Relaxed point defects in LaPdCu4 (F-43m)

Each is one defect in a periodic cell, named by the atoms that it adds and removes. Nearby atoms may have rearranged, and its site needn't be the most stable one. Unless it was free, the lattice is the bulk crystal's, which may come from another functional.

One interstitial H atom (Cu8HLa2Pd2), relaxed in r2SCAN with the lattice free:
13
Lattice="-3.653 -0.0157 3.5813 0 -0.0314 7.1626 -7.3061 7.1741 7.1314" pbc="T T T"
Cu -0.864 0.832 2.636
Cu -2.696 2.627 2.678
La -3.603 3.514 7.124
Cu -2.696 0.83 7.95
Cu -6.393 4.39 8.014
Pd -5.422 1.713 8.895
Pd -8.912 5.316 8.88
Cu -6.393 6.241 9.745
Cu -4.547 4.366 9.84
Cu -8.2 6.249 11.501
Cu -4.517 2.609 11.574
H -7.05 5.3 12.461
La -10.91 7.086 17.798
